Trigonal KO3At from first principles

The starting structure is a guess, made by putting other elements into another crystal's structure, with its cell estimated from like compounds, by learned potentials and a fit to DFT's volumes.

Method
HSE06: hybrid DFT (our DFT code), gave the structure
r2SCAN: meta-GGA DFT (our DFT code), relaxed for itself

Computing times, on virtual CPUs of a shared Intel Xeon server
Method | k-points | One run
HSE06 (our DFT code) | 3×3×3 | 4.6 min on 2 CPUs
r2SCAN (our DFT code) | 5×5×5 | 3.3 min on 2 CPUs
r2SCAN+D4 (VASP) | 5×5×5 | not given
TASK (VASP) | 5×5×5 | not given
PBEsol0 (our DFT code) | 3×3×3 | 3.5 min on 2 CPUs
One run is the wall time to compute the 10-atom cell from scratch, at fixed geometry with those k-points, plus any analysis of its bands, orbitals and charges, which differs between methods. Semilocal runs correct the energies, forces and stresses of HSE06 (our DFT code) and PBEsol0 (our DFT code) for a coarse k-mesh, and a single run's time leaves them out.

Spin-orbit coupling splits the 6p bands of At by 2 eV or more, so the gaps, masses and densities of states of a method without it are rough. The HSE06 k-mesh is coarse, which can put its gap about 0.05 eV off.

Structure
The crystal is trigonal (R3c). Its primitive cell in JSON:
{"lattice_angstrom": [[3.1109, 1.7961, 5.0838], [-3.1109, 1.7961, 5.0838], [0.0, -3.5922, 5.0838]], "species": ["O", "O", "O", "O", "O", "O", "K", "K", "At", "At"], "fractional": [[0.0102, 0.4348, 0.5028], [0.4348, 0.5028, 0.0102], [0.5028, 0.0102, 0.4348], [0.0028, 0.9348, 0.5102], [0.5102, 0.0028, 0.9348], [0.9348, 0.5102, 0.0028], [0.9965, 0.9965, 0.9965], [0.4965, 0.4965, 0.4965], [0.75, 0.75, 0.75], [0.25, 0.25, 0.25]]}

Properties
Band gap (eV): HSE06 gives 2.71, r2SCAN gives 1.77
Formation energy (eV/atom): HSE06 gives −0.918, r2SCAN gives −1.068
Volume per atom (Å³): HSE06 gives 17.04, r2SCAN gives 16.73

In HSE06 the gap is direct. PBEsol in our DFT code disagrees on the band gap, giving 0.80 eV.

Stability
At 0 K, HSE06 finds a vibration that is very soft or unstable, though PBEsol in our DFT code finds no imaginary vibration at the zone centre. Local-orbital LDA in the program CP2K relaxes the crystal into a higher symmetry, or very nearly so.